Relaxed structures from a DFT study of Si at the coincidence interface of Cu(111) with two sheets of graphene

They can include metastable forms and reference structures, such as a clean host or a free molecule. Learned potentials proposed many of the starting structures, and made any amorphous part.

A periodic cell (Cu107Si), relaxed in r2SCAN+rVV10:
108
Lattice="10.6787 0 0 0 10.6787 0 0 0 10.6787" pbc="T T T"
Cu 0.02 0 0
Cu 3.539 0 0
Si 7.119 0 0
Cu 1.778 1.785 0.001
Cu 5.345 1.775 0
Cu 8.893 1.774 0
Cu 3.562 3.557 0
Cu 7.12 3.581 0
Cu 10.675 3.557 0
Cu 1.779 5.339 0
Cu 5.333 5.339 0.001
Cu 8.904 5.339 -0.001
Cu 3.562 7.122 0
Cu 7.117 7.097 0
Cu 10.676 7.121 0
Cu 1.78 8.893 -0.001
Cu 5.344 8.904 0
Cu 8.892 8.903 0
Cu 1.78 -0.001 1.786
Cu 5.344 0 1.776
Cu -0.001 1.78 1.782
Cu 3.559 1.781 1.782
Cu 7.119 1.773 1.775
Cu 1.778 3.561 1.78
Cu 5.339 3.559 1.78
Cu 8.9 3.56 1.781
Cu 0.001 5.34 1.78
Cu 3.559 5.339 1.78
Cu 7.119 5.34 1.785
Cu 1.78 7.118 1.78
Cu 5.338 7.119 1.781
Cu 8.899 7.119 1.78
Cu 0 8.897 1.78
Cu 3.56 8.898 1.782
Cu 7.118 8.904 1.774
Cu 8.893 10.678 1.775
Cu 3.562 0 3.558
Cu 10.676 -0.001 3.558
Cu 1.779 1.781 3.561
Cu 5.338 1.781 3.559
Cu 8.9 1.78 3.561
Cu 0.001 3.562 3.561
Cu 3.557 3.562 3.561
Cu 7.119 3.556 3.557
Cu 1.779 5.339 3.559
Cu 5.339 5.34 3.56
Cu 8.899 5.34 3.561
Cu 0.001 7.118 3.561
Cu 3.557 7.116 3.562
Cu 7.119 7.122 3.557
Cu 1.78 8.897 3.561
Cu 5.338 8.897 3.56
Cu 8.899 8.898 3.559
Cu 7.119 10.677 3.581
Cu 1.779 0 5.34
Cu 5.334 0 5.339
Cu 8.903 -0.001 5.339
Cu 0 1.781 5.34
Cu 3.558 1.781 5.339
Cu 7.12 1.784 5.339
Cu 1.78 3.561 5.34
Cu 5.338 3.56 5.339
Cu 8.899 3.561 5.339
Cu 0 5.34 5.34
Cu 3.559 5.339 5.339
Cu 7.119 5.339 5.339
Cu 1.779 7.118 5.339
Cu 5.338 7.118 5.34
Cu 8.899 7.118 5.34
Cu 0.001 8.897 5.34
Cu 3.558 8.897 5.339
Cu 7.117 8.894 5.34
Cu 3.561 0.001 7.121
Cu 7.118 0.001 7.098
Cu 10.675 0 7.12
Cu 1.778 1.781 7.118
Cu 5.338 1.781 7.119
Cu 8.899 1.781 7.119
Cu 0.001 3.562 7.117
Cu 3.557 3.561 7.118
Cu 7.118 3.556 7.122
Cu 1.78 5.339 7.119
Cu 5.338 5.338 7.118
Cu 8.898 5.339 7.118
Cu 0.001 7.116 7.118
Cu 3.558 7.117 7.118
Cu 7.118 7.122 7.122
Cu 1.779 8.897 7.118
Cu 5.338 8.898 7.118
Cu 8.899 8.898 7.119
Cu 1.778 0.001 8.893
Cu 5.344 0.001 8.903
Cu 8.893 0 8.903
Cu 3.558 1.781 8.899
Cu 7.119 1.774 8.904
Cu 10.677 1.781 8.897
Cu 1.778 3.561 8.899
Cu 5.338 3.559 8.899
Cu 8.899 3.559 8.898
Cu 0 5.339 8.899
Cu 3.558 5.338 8.899
Cu 7.118 5.339 8.893
Cu 1.78 7.118 8.898
Cu 5.337 7.118 8.898
Cu 8.898 7.119 8.898
Cu -0.001 8.898 8.897
Cu 3.559 8.898 8.897
Cu 7.118 8.905 8.904

A periodic cell (Cu108Si), relaxed in r2SCAN+rVV10:
109
Lattice="10.6787 0 0 0 10.6787 0 0 0 10.6787" pbc="T T T"
Cu 3.596 0.003 0.004
Cu 7.086 0.003 0.004
Si 0 1.081 0.003
Cu 5.34 1.801 0.005
Cu 2.019 1.936 0.004
Cu 8.662 1.938 0.006
Cu 0.003 3.553 0.005
Cu 3.634 3.64 0.005
Cu 7.045 3.64 0.006
Cu 1.784 5.348 0.003
Cu 5.34 5.347 0.005
Cu 8.899 5.345 0.006
Cu 7.045 7.049 0.004
Cu 3.637 7.05 0.004
Cu 0 7.151 0.004
Cu 2.026 8.741 0.003
Cu 8.653 8.742 0.003
Cu 5.342 8.891 0.004
Cu 0.001 9.68 0.005
Cu 1.688 0.011 1.69
Cu 8.995 0.012 1.691
Cu 5.342 0.005 1.792
Cu 3.592 1.788 1.819
Cu 7.089 1.788 1.82
Cu 1.818 3.61 1.821
Cu 5.34 3.572 1.816
Cu 8.863 3.609 1.823
Cu 0.001 5.347 1.787
Cu 3.584 5.35 1.812
Cu 7.097 5.351 1.813
Cu 1.812 7.09 1.816
Cu 5.34 7.13 1.814
Cu 8.868 7.091 1.817
Cu 3.586 8.911 1.816
Cu 7.096 8.91 1.819
Cu 0.001 1.935 2.022
Cu 0.001 8.742 2.031
Cu 3.543 0.009 3.546
Cu 7.139 0.009 3.547
Cu 0.001 0.002 3.6
Cu 1.815 1.789 3.596
Cu 5.34 1.773 3.58
Cu 8.868 1.789 3.598
Cu 0.002 3.639 3.638
Cu 3.58 3.566 3.584
Cu 7.1 3.567 3.584
Cu 8.872 5.35 3.588
Cu 1.809 5.35 3.588
Cu 5.34 5.352 3.584
Cu 0.001 7.051 3.641
Cu 3.578 7.134 3.582
Cu 7.103 7.133 3.583
Cu 1.814 8.911 3.59
Cu 5.341 8.922 3.579
Cu 8.867 8.911 3.59
Cu 1.788 0.006 5.344
Cu 5.341 0.008 5.344
Cu 8.893 0.007 5.344
Cu 0.002 1.8 5.343
Cu 3.577 1.773 5.344
Cu 7.105 1.774 5.343
Cu 1.812 3.572 5.343
Cu 5.34 3.56 5.343
Cu 8.87 3.571 5.344
Cu 0.002 5.346 5.344
Cu 3.581 5.352 5.344
Cu 7.1 5.35 5.344
Cu 1.81 7.131 5.344
Cu 5.341 7.14 5.344
Cu 8.871 7.13 5.345
Cu 0 8.892 5.345
Cu 3.577 8.923 5.344
Cu 7.105 8.923 5.344
Cu 0.003 3.639 7.048
Cu 0.001 7.049 7.047
Cu 0.001 0.005 7.088
Cu 3.542 0.01 7.14
Cu 7.139 0.01 7.142
Cu 1.814 1.789 7.09
Cu 5.34 1.774 7.107
Cu 8.867 1.79 7.091
Cu 3.58 3.566 7.103
Cu 7.1 3.566 7.103
Cu 5.341 5.35 7.103
Cu 8.873 5.348 7.1
Cu 1.809 5.35 7.099
Cu 3.579 7.133 7.106
Cu 7.103 7.132 7.106
Cu 1.815 8.911 7.098
Cu 5.341 8.923 7.108
Cu 8.867 8.911 7.098
Cu 0.002 1.938 8.665
Cu 0.001 8.743 8.656
Cu 5.341 0.008 8.895
Cu 3.593 1.789 8.869
Cu 7.089 1.79 8.87
Cu 1.819 3.609 8.865
Cu 5.34 3.571 8.873
Cu 8.864 3.609 8.867
Cu 0.002 5.345 8.901
Cu 7.097 5.348 8.876
Cu 3.584 5.35 8.874
Cu 1.812 7.09 8.87
Cu 5.341 7.129 8.873
Cu 8.868 7.088 8.871
Cu 3.586 8.911 8.87
Cu 7.095 8.911 8.869
Cu 1.686 0.013 8.997
Cu 8.993 0.014 8.997

A periodic cell (C52Cu83Si), relaxed in r2SCAN+rVV10 with the first 38 atoms held:
136
Lattice="7.5521 4.3602 0 -7.5521 4.3602 0 0 0 22.0995" pbc="T T T"
C -0.976 0.972 15.995
C 1.734 1.643 15.992
C 3.09 1.979 15.993
C -0.589 2.314 15.988
C 0.766 2.649 15.987
C -2.912 2.985 15.992
C -1.557 3.321 15.987
C 3.477 3.32 15.992
C -5.236 3.655 15.992
C 4.833 3.656 15.995
C -3.881 3.991 15.993
C 1.154 3.991 15.98
C 2.509 4.326 15.987
C -6.204 4.662 15.993
C -1.17 4.662 15.98
C 0.186 4.997 15.978
C 5.22 4.997 15.995
C -3.493 5.333 15.992
C -2.138 5.668 15.987
C 2.897 5.668 15.988
C 4.252 6.003 15.995
C 0.573 6.339 15.98
C 1.929 6.674 15.987
C -1.75 7.01 15.988
C -0.395 7.345 15.987
C -0.008 8.686 15.992
Cu -1.072 1.363 19.25
Cu 5.219 3.543 19.25
Cu 3.962 5.725 19.25
Cu 1.446 1.365 19.251
Cu -4.851 3.544 19.251
Cu -2.331 3.541 19.253
Cu 0.188 3.544 19.256
Cu 2.705 3.545 19.253
Cu -3.59 5.722 19.251
Cu -1.074 5.722 19.256
Cu 1.443 5.726 19.256
Cu 0.183 7.905 19.253
Cu -2.329 2.092 1.227
Cu 0.187 2.094 1.23
Cu 2.707 2.092 1.228
Cu -6.106 4.274 1.226
Cu -3.585 4.273 1.225
Cu -1.066 4.273 1.23
Cu 1.448 4.269 1.231
Cu 3.966 4.27 1.23
Cu 6.48 4.275 1.229
Cu -2.326 6.455 1.23
Cu 0.189 6.453 1.229
Cu 2.706 6.451 1.226
Cu -1.071 1.369 3.284
Cu 1.446 1.37 3.277
Cu -4.844 3.547 3.268
Cu -2.323 3.549 3.276
Cu 0.192 3.548 3.289
Cu 2.709 3.543 3.285
Cu 5.227 3.547 3.288
Cu -3.581 5.729 3.277
Cu -1.064 5.729 3.285
Cu 1.45 5.724 3.277
Cu 3.967 5.723 3.276
Cu 0.188 7.91 3.276
Cu 0.184 0.64 5.335
Cu -3.586 2.816 5.311
Cu -1.071 2.821 5.341
Cu 1.445 2.818 5.342
Cu 3.966 2.817 5.341
Cu -4.847 5.003 5.311
Cu -2.328 4.999 5.337
Cu 0.188 4.996 5.343
Cu 2.704 4.995 5.335
Cu 5.221 4.997 5.34
Cu -1.073 7.179 5.341
Cu 1.441 7.176 5.311
Cu -2.323 2.09 7.373
Cu 0.197 2.09 7.393
Cu 2.707 2.099 7.375
Cu -6.095 4.27 7.357
Cu -3.595 4.268 7.357
Cu -1.076 4.27 7.396
Cu 1.449 4.282 7.396
Cu 3.966 4.28 7.392
Cu 6.492 4.269 7.391
Cu -2.333 6.448 7.394
Cu 0.185 6.45 7.376
Cu 2.707 6.463 7.357
Cu 1.465 1.348 9.431
Cu -1.07 1.371 9.411
Si -4.844 3.548 9.401
Cu -2.357 3.546 9.429
Cu 0.191 3.549 9.421
Cu 2.711 3.543 9.416
Cu 5.23 3.546 9.416
Cu -3.597 5.702 9.431
Cu -1.062 5.729 9.416
Cu 3.954 5.748 9.425
Cu 1.466 5.753 9.434
Cu 0.222 7.911 9.429
C -0.008 0.03 12.715
C 0.379 1.372 12.707
C 1.735 1.707 12.709
C -1.944 2.043 12.715
C -0.589 2.378 12.701
C -4.268 2.714 12.741
C -2.913 3.049 12.725
C 2.122 3.049 12.697
C 3.477 3.385 12.703
C -5.236 3.72 12.742
C -0.201 3.72 12.69
C 1.154 4.056 12.691
C 6.188 4.055 12.708
C -2.526 4.391 12.708
C -1.17 4.726 12.692
C 3.865 4.727 12.713
C -4.849 5.061 12.728
C 5.22 5.062 12.715
C -3.494 5.397 12.712
C 1.541 5.397 12.702
C 2.897 5.733 12.723
C -0.783 6.068 12.694
C 0.573 6.403 12.707
C -3.107 6.739 12.702
C -1.752 7.074 12.701
C 0.96 7.745 12.727
Cu 0.183 0.638 21.283
Cu -3.592 2.817 21.283
Cu -1.075 2.817 21.284
Cu 1.444 2.815 21.284
Cu 3.962 2.814 21.283
Cu -4.85 4.997 21.283
Cu -2.331 4.997 21.285
Cu 0.187 4.997 21.286
Cu 2.703 4.995 21.284
Cu 5.218 4.996 21.281
Cu -1.073 7.179 21.283
Cu 1.444 7.178 21.284

A periodic cell (C52Cu83Si), relaxed in r2SCAN+rVV10 with the first 38 atoms held:
136
Lattice="7.5521 4.3602 0 -7.5521 4.3602 0 0 0 22.0995" pbc="T T T"
C -0.976 0.972 15.995
C 1.734 1.643 15.992
C 3.09 1.979 15.993
C -0.589 2.314 15.988
C 0.766 2.649 15.987
C -2.912 2.985 15.992
C -1.557 3.321 15.987
C 3.477 3.32 15.992
C -5.236 3.655 15.992
C 4.833 3.656 15.995
C -3.881 3.991 15.993
C 1.154 3.991 15.98
C 2.509 4.326 15.987
C -6.204 4.662 15.993
C -1.17 4.662 15.98
C 0.186 4.997 15.978
C 5.22 4.997 15.995
C -3.493 5.333 15.992
C -2.138 5.668 15.987
C 2.897 5.668 15.988
C 4.252 6.003 15.995
C 0.573 6.339 15.98
C 1.929 6.674 15.987
C -1.75 7.01 15.988
C -0.395 7.345 15.987
C -0.008 8.686 15.992
Cu -1.072 1.363 19.25
Cu 5.219 3.543 19.25
Cu 3.962 5.725 19.25
Cu 1.446 1.365 19.251
Cu -4.851 3.544 19.251
Cu -2.331 3.541 19.253
Cu 0.188 3.544 19.256
Cu 2.705 3.545 19.253
Cu -3.59 5.722 19.251
Cu -1.074 5.722 19.256
Cu 1.443 5.726 19.256
Cu 0.183 7.905 19.253
Cu -2.329 2.095 1.227
Cu 0.189 2.093 1.226
Cu 2.706 2.095 1.228
Cu -6.105 4.273 1.23
Cu -3.591 4.276 1.23
Cu -1.072 4.275 1.227
Cu 1.45 4.276 1.226
Cu 3.969 4.276 1.228
Cu 6.482 4.272 1.229
Cu -2.331 6.456 1.23
Cu 0.188 6.454 1.229
Cu 2.708 6.457 1.229
Cu -1.067 1.367 3.276
Cu 1.45 1.366 3.277
Cu -4.844 3.55 3.288
Cu -2.33 3.552 3.276
Cu 0.191 3.551 3.268
Cu 2.712 3.553 3.276
Cu 5.226 3.551 3.287
Cu -3.588 5.732 3.285
Cu -1.072 5.732 3.278
Cu 1.453 5.733 3.277
Cu 3.97 5.732 3.284
Cu 0.191 7.907 3.285
Cu 0.187 0.639 5.335
Cu -3.591 2.824 5.34
Cu -1.075 2.82 5.31
Cu 1.45 2.821 5.311
Cu 3.964 2.824 5.34
Cu -4.849 5.001 5.341
Cu -2.333 5.003 5.336
Cu 0.187 5.007 5.312
Cu 2.706 5.004 5.336
Cu 5.222 5.001 5.339
Cu -1.074 7.182 5.341
Cu 1.447 7.182 5.341
Cu -2.333 2.096 7.372
Cu 0.191 2.108 7.357
Cu 2.712 2.094 7.375
Cu -6.104 4.287 7.395
Cu -3.579 4.274 7.394
Cu -1.061 4.274 7.358
Cu 1.44 4.274 7.357
Cu 3.959 4.275 7.391
Cu 6.484 4.287 7.391
Cu -2.321 6.453 7.394
Cu 0.188 6.465 7.376
Cu 2.7 6.455 7.394
Cu -1.054 1.401 9.425
Cu 1.437 1.401 9.434
Cu -4.846 3.553 9.421
Cu -2.3 3.554 9.43
Si 0.192 3.556 9.401
Cu 2.684 3.551 9.427
Cu 5.229 3.554 9.415
Cu -3.585 5.734 9.417
Cu -1.051 5.711 9.432
Cu 1.436 5.708 9.431
Cu 3.969 5.734 9.41
Cu 0.192 7.914 9.415
C 0.4 1.278 12.715
C 1.755 1.614 12.706
C -1.923 1.949 12.72
C -0.568 2.285 12.734
C -4.247 2.62 12.696
C -2.891 2.956 12.707
C 2.142 2.956 12.719
C 3.498 3.292 12.708
C -5.216 3.626 12.689
C -0.181 3.626 12.74
C 1.174 3.962 12.734
C 6.209 3.961 12.706
C -2.504 4.297 12.705
C -1.149 4.632 12.723
C 3.886 4.633 12.71
C -4.828 4.968 12.691
C 5.241 4.968 12.712
C -3.473 5.304 12.693
C 1.562 5.303 12.714
C 2.917 5.639 12.706
C -0.762 5.974 12.706
C 0.594 6.309 12.702
C -3.086 6.645 12.699
C -1.731 6.98 12.701
C 0.981 7.651 12.692
C 0.012 8.657 12.702
Cu 0.185 0.637 21.283
Cu -3.591 2.819 21.282
Cu -1.073 2.818 21.284
Cu 1.444 2.818 21.284
Cu 3.961 2.818 21.282
Cu -4.852 4.998 21.282
Cu -2.335 4.998 21.285
Cu 0.185 4.998 21.286
Cu 2.705 4.999 21.284
Cu 5.221 4.998 21.281
Cu -1.076 7.177 21.283
Cu 1.443 7.178 21.284

A periodic cell (C52Cu83Si), relaxed in r2SCAN+rVV10 with the first 38 atoms held:
136
Lattice="7.5521 4.3602 0 -7.5521 4.3602 0 0 0 22.0995" pbc="T T T"
C -0.976 0.972 15.995
C 1.734 1.643 15.992
C 3.09 1.979 15.993
C -0.589 2.314 15.988
C 0.766 2.649 15.987
C -2.912 2.985 15.992
C -1.557 3.321 15.987
C 3.477 3.32 15.992
C -5.236 3.655 15.992
C 4.833 3.656 15.995
C -3.881 3.991 15.993
C 1.154 3.991 15.98
C 2.509 4.326 15.987
C -6.204 4.662 15.993
C -1.17 4.662 15.98
C 0.186 4.997 15.978
C 5.22 4.997 15.995
C -3.493 5.333 15.992
C -2.138 5.668 15.987
C 2.897 5.668 15.988
C 4.252 6.003 15.995
C 0.573 6.339 15.98
C 1.929 6.674 15.987
C -1.75 7.01 15.988
C -0.395 7.345 15.987
C -0.008 8.686 15.992
Cu -1.072 1.363 19.25
Cu 5.219 3.543 19.25
Cu 3.962 5.725 19.25
Cu 1.446 1.365 19.251
Cu -4.851 3.544 19.251
Cu -2.331 3.541 19.253
Cu 0.188 3.544 19.256
Cu 2.705 3.545 19.253
Cu -3.59 5.722 19.251
Cu -1.074 5.722 19.256
Cu 1.443 5.726 19.256
Cu 0.183 7.905 19.253
Cu -2.327 2.096 1.229
Cu 0.193 2.094 1.228
Cu 2.714 2.097 1.229
Cu -6.098 4.277 1.225
Cu -3.58 4.276 1.229
Cu -1.066 4.271 1.231
Cu 1.452 4.272 1.231
Cu 3.967 4.276 1.229
Cu 6.485 4.276 1.225
Cu -2.324 6.455 1.228
Cu 0.193 6.453 1.227
Cu 2.71 6.455 1.228
Cu -1.066 1.373 3.276
Cu 1.46 1.373 3.276
Cu 0.198 3.547 3.285
Cu -4.834 3.553 3.276
Cu -2.32 3.551 3.288
Cu 2.716 3.55 3.288
Cu 5.229 3.552 3.276
Cu -3.575 5.732 3.284
Cu -1.061 5.727 3.277
Cu 1.456 5.726 3.277
Cu 3.97 5.732 3.284
Cu 0.197 7.911 3.267
Cu 0.196 0.647 5.31
Cu -3.581 2.825 5.34
Cu -1.065 2.822 5.341
Cu 1.457 2.822 5.341
Cu 3.97 2.824 5.34
Cu -4.837 5.004 5.336
Cu -2.321 5 5.341
Cu 0.196 5 5.336
Cu 2.711 5.002 5.34
Cu 5.227 5.004 5.333
Cu -1.067 7.18 5.31
Cu 1.457 7.181 5.311
Cu -2.312 2.096 7.391
Cu 0.2 2.106 7.374
Cu 2.712 2.094 7.394
Cu -6.102 4.275 7.356
Cu -3.584 4.276 7.393
Cu -1.058 4.288 7.395
Cu 1.459 4.286 7.394
Cu 3.984 4.274 7.392
Cu 6.502 4.275 7.355
Cu -2.322 6.455 7.375
Cu 0.201 6.468 7.358
Cu 2.721 6.455 7.373
Cu -1.041 1.355 9.425
Cu 1.448 1.351 9.431
Cu -4.861 3.553 9.428
Cu -2.317 3.555 9.418
Cu 0.203 3.553 9.417
Cu 2.724 3.551 9.419
Cu 5.271 3.555 9.427
Cu -3.569 5.735 9.416
Cu 3.977 5.734 9.411
Cu -1.039 5.76 9.433
Cu 1.45 5.755 9.43
Si 0.207 7.917 9.399
C 0.288 1.317 12.724
C 1.643 1.653 12.703
C -2.035 1.989 12.713
C -0.68 2.324 12.711
C -4.359 2.66 12.71
C -3.003 2.995 12.703
C 2.031 2.995 12.693
C 3.386 3.331 12.698
C -5.328 3.666 12.72
C -0.292 3.665 12.697
C 1.063 4.001 12.696
C 6.097 4.001 12.735
C -2.616 4.336 12.695
C 7.453 4.336 12.745
C -1.261 4.672 12.697
C 3.774 4.672 12.707
C -4.94 5.007 12.703
C 5.129 5.007 12.721
C -3.585 5.343 12.693
C 1.45 5.343 12.706
C 2.806 5.679 12.708
C -0.874 6.014 12.712
C 0.482 6.349 12.726
C -3.198 6.685 12.699
C -1.842 7.02 12.717
C 0.869 7.69 12.74
Cu 0.187 0.638 21.283
Cu -3.591 2.819 21.282
Cu -1.073 2.816 21.283
Cu 1.447 2.816 21.284
Cu 3.965 2.819 21.282
Cu -4.845 4.999 21.284
Cu -2.329 4.998 21.284
Cu 0.187 4.996 21.287
Cu 2.703 4.998 21.283
Cu 5.22 4.999 21.282
Cu -1.072 7.179 21.284
Cu 1.445 7.179 21.284

A periodic cell (C52Cu83Si), relaxed in r2SCAN+rVV10 with the first 38 atoms held:
136
Lattice="7.5521 4.3602 0 -7.5521 4.3602 0 0 0 22.0995" pbc="T T T"
C -0.976 0.972 15.995
C 1.734 1.643 15.992
C 3.09 1.979 15.993
C -0.589 2.314 15.988
C 0.766 2.649 15.987
C -2.912 2.985 15.992
C -1.557 3.321 15.987
C 3.477 3.32 15.992
C -5.236 3.655 15.992
C 4.833 3.656 15.995
C -3.881 3.991 15.993
C 1.154 3.991 15.98
C 2.509 4.326 15.987
C -6.204 4.662 15.993
C -1.17 4.662 15.98
C 0.186 4.997 15.978
C 5.22 4.997 15.995
C -3.493 5.333 15.992
C -2.138 5.668 15.987
C 2.897 5.668 15.988
C 4.252 6.003 15.995
C 0.573 6.339 15.98
C 1.929 6.674 15.987
C -1.75 7.01 15.988
C -0.395 7.345 15.987
C -0.008 8.686 15.992
Cu -1.072 1.363 19.25
Cu 5.219 3.543 19.25
Cu 3.962 5.725 19.25
Cu 1.446 1.365 19.251
Cu -4.851 3.544 19.251
Cu -2.331 3.541 19.253
Cu 0.188 3.544 19.256
Cu 2.705 3.545 19.253
Cu -3.59 5.722 19.251
Cu -1.074 5.722 19.256
Cu 1.443 5.726 19.256
Cu 0.183 7.905 19.253
Cu -2.327 2.092 1.224
Cu 0.192 2.092 1.229
Cu 2.707 2.087 1.23
Cu -6.107 4.273 1.23
Cu -3.588 4.27 1.228
Cu -1.068 4.273 1.23
Cu 1.448 4.271 1.228
Cu 3.965 4.269 1.225
Cu 6.482 4.271 1.227
Cu -2.328 6.448 1.23
Cu 0.186 6.453 1.231
Cu 2.704 6.452 1.225
Cu -1.064 1.367 3.275
Cu 1.45 1.365 3.288
Cu -4.849 3.547 3.276
Cu -2.323 3.546 3.276
Cu 0.194 3.546 3.284
Cu 2.709 3.541 3.276
Cu 5.225 3.54 3.276
Cu -3.585 5.72 3.284
Cu -1.067 5.724 3.288
Cu 1.446 5.727 3.276
Cu 3.967 5.725 3.266
Cu 0.187 7.907 3.284
Cu 0.187 0.637 5.34
Cu -3.59 2.819 5.309
Cu -1.07 2.816 5.335
Cu 1.446 2.813 5.341
Cu 3.963 2.811 5.334
Cu -4.85 4.994 5.34
Cu -2.329 4.993 5.341
Cu 0.185 4.996 5.341
Cu 2.7 4.992 5.309
Cu 5.225 4.993 5.309
Cu -1.074 7.173 5.34
Cu 1.442 7.177 5.335
Cu -2.337 2.084 7.353
Cu 0.183 2.087 7.393
Cu 2.708 2.096 7.393
Cu -6.098 4.266 7.393
Cu -3.589 4.274 7.374
Cu -1.075 4.264 7.394
Cu 1.443 4.266 7.374
Cu 3.966 4.278 7.354
Cu 6.488 4.265 7.372
Cu 0.196 6.445 7.394
Cu 2.714 6.445 7.356
Cu -2.329 6.455 7.393
Cu -1.097 1.363 9.423
Cu 1.45 1.365 9.42
Cu -4.832 3.52 9.43
Cu -2.344 3.517 9.427
Cu 0.193 3.545 9.415
Cu 2.724 3.565 9.428
Cu 5.215 3.564 9.425
Cu -3.584 5.718 9.417
Cu -1.067 5.722 9.421
Cu 1.478 5.721 9.43
Si 3.966 5.721 9.393
Cu 0.19 7.906 9.415
C -0.047 0.03 12.707
C 0.341 1.372 12.703
C 1.696 1.708 12.693
C -1.982 2.043 12.736
C -0.627 2.378 12.711
C -4.306 2.714 12.733
C -2.951 3.049 12.729
C 2.084 3.05 12.702
C 3.439 3.386 12.72
C -5.274 3.72 12.707
C -0.24 3.72 12.696
C 1.116 4.056 12.7
C 6.15 4.056 12.723
C -2.564 4.391 12.704
C -1.208 4.726 12.695
C 3.827 4.727 12.748
C -4.887 5.062 12.697
C 5.182 5.062 12.747
C -3.532 5.397 12.697
C 1.503 5.397 12.712
C 2.859 5.733 12.742
C -0.821 6.068 12.692
C 0.535 6.403 12.7
C -3.145 6.739 12.706
C -1.789 7.075 12.707
C 0.922 7.745 12.701
Cu 0.184 0.638 21.282
Cu -3.592 2.815 21.282
Cu -1.072 2.817 21.284
Cu 1.447 2.816 21.284
Cu 3.961 2.813 21.283
Cu -4.851 4.995 21.282
Cu -2.333 4.993 21.284
Cu 0.186 4.997 21.286
Cu 2.703 4.997 21.283
Cu 5.219 4.996 21.281
Cu -1.076 7.176 21.283
Cu 1.441 7.178 21.285

A periodic cell (C52Cu83Si), relaxed in r2SCAN+rVV10 with the first 38 atoms held:
136
Lattice="7.5521 4.3602 0 -7.5521 4.3602 0 0 0 22.0995" pbc="T T T"
C -0.976 0.972 15.995
C 1.734 1.643 15.992
C 3.09 1.979 15.993
C -0.589 2.314 15.988
C 0.766 2.649 15.987
C -2.912 2.985 15.992
C -1.557 3.321 15.987
C 3.477 3.32 15.992
C -5.236 3.655 15.992
C 4.833 3.656 15.995
C -3.881 3.991 15.993
C 1.154 3.991 15.98
C 2.509 4.326 15.987
C -6.204 4.662 15.993
C -1.17 4.662 15.98
C 0.186 4.997 15.978
C 5.22 4.997 15.995
C -3.493 5.333 15.992
C -2.138 5.668 15.987
C 2.897 5.668 15.988
C 4.252 6.003 15.995
C 0.573 6.339 15.98
C 1.929 6.674 15.987
C -1.75 7.01 15.988
C -0.395 7.345 15.987
C -0.008 8.686 15.992
Cu -1.072 1.363 19.25
Cu 5.219 3.543 19.25
Cu 3.962 5.725 19.25
Cu 1.446 1.365 19.251
Cu -4.851 3.544 19.251
Cu -2.331 3.541 19.253
Cu 0.188 3.544 19.256
Cu 2.705 3.545 19.253
Cu -3.59 5.722 19.251
Cu -1.074 5.722 19.256
Cu 1.443 5.726 19.256
Cu 0.183 7.905 19.253
Cu -2.326 2.095 1.232
Cu 0.191 2.095 1.23
Cu 2.709 2.094 1.233
Cu -6.103 4.274 1.232
Cu -3.584 4.273 1.232
Cu -1.068 4.273 1.234
Cu 1.45 4.275 1.232
Cu 3.967 4.274 1.231
Cu 6.485 4.274 1.232
Cu -2.325 6.453 1.23
Cu 0.192 6.454 1.232
Cu 2.709 6.455 1.229
Cu -1.061 1.371 3.282
Cu 1.453 1.369 3.283
Cu -2.322 3.549 3.29
Cu 0.197 3.548 3.284
Cu 5.229 3.549 3.282
Cu -4.839 3.55 3.284
Cu 2.713 3.55 3.289
Cu -3.578 5.731 3.283
Cu -1.064 5.731 3.284
Cu 1.454 5.73 3.284
Cu 3.972 5.73 3.283
Cu 0.196 7.91 3.289
Cu 0.194 0.643 5.342
Cu -3.586 2.82 5.341
Cu -1.065 2.822 5.341
Cu 1.451 2.822 5.342
Cu 3.971 2.821 5.342
Cu -4.841 5.016 5.328
Cu -2.324 5.002 5.342
Cu 0.18 4.995 5.328
Cu 2.71 5.005 5.34
Cu 5.24 4.995 5.326
Cu -1.066 7.181 5.342
Cu 1.453 7.18 5.341
Cu -2.329 2.101 7.383
Cu 0.197 2.099 7.393
Cu 2.715 2.095 7.395
Cu -6.095 4.269 7.386
Cu -3.581 4.268 7.386
Cu -1.062 4.277 7.397
Cu 1.461 4.282 7.386
Cu 3.965 4.283 7.383
Cu 6.489 4.279 7.393
Cu -2.32 6.456 7.393
Cu 0.203 6.46 7.387
Si 2.712 6.457 7.37
Cu -1.067 1.376 9.421
Cu 1.456 1.367 9.426
Cu -4.84 3.541 9.414
Cu 2.717 3.539 9.445
Cu 0.201 3.557 9.43
Cu 5.23 3.553 9.42
Cu -3.578 5.724 9.427
Cu -1.055 5.733 9.431
Cu 1.464 5.735 9.414
Cu 3.964 5.735 9.407
Cu 0.189 7.919 9.446
Cu -2.314 3.556 9.45
C 0.329 1.265 12.693
C 1.685 1.601 12.688
C -1.994 1.936 12.706
C -0.639 2.271 12.697
C -4.318 2.607 12.707
C -2.962 2.943 12.704
C 2.072 2.943 12.691
C 3.427 3.279 12.697
C -5.286 3.613 12.697
C -0.251 3.613 12.691
C 1.104 3.949 12.693
C 6.138 3.949 12.701
C -2.575 4.284 12.694
C -1.22 4.62 12.691
C 3.815 4.62 12.708
C -4.899 4.955 12.691
C 5.17 4.955 12.709
C -3.544 5.291 12.69
C 1.491 5.291 12.699
C 2.847 5.626 12.708
C -0.833 5.961 12.69
C 0.523 6.296 12.696
C -3.157 6.632 12.692
C -1.801 6.967 12.695
C 0.91 7.638 12.696
C -0.058 8.644 12.696
Cu 0.186 0.638 21.285
Cu -3.59 2.817 21.284
Cu -1.072 2.817 21.285
Cu 1.446 2.816 21.286
Cu 3.962 2.817 21.285
Cu -4.849 4.997 21.286
Cu -2.332 4.997 21.286
Cu 0.186 4.997 21.289
Cu 2.703 4.997 21.285
Cu 5.22 4.997 21.284
Cu -1.074 7.179 21.286
Cu 1.443 7.178 21.286
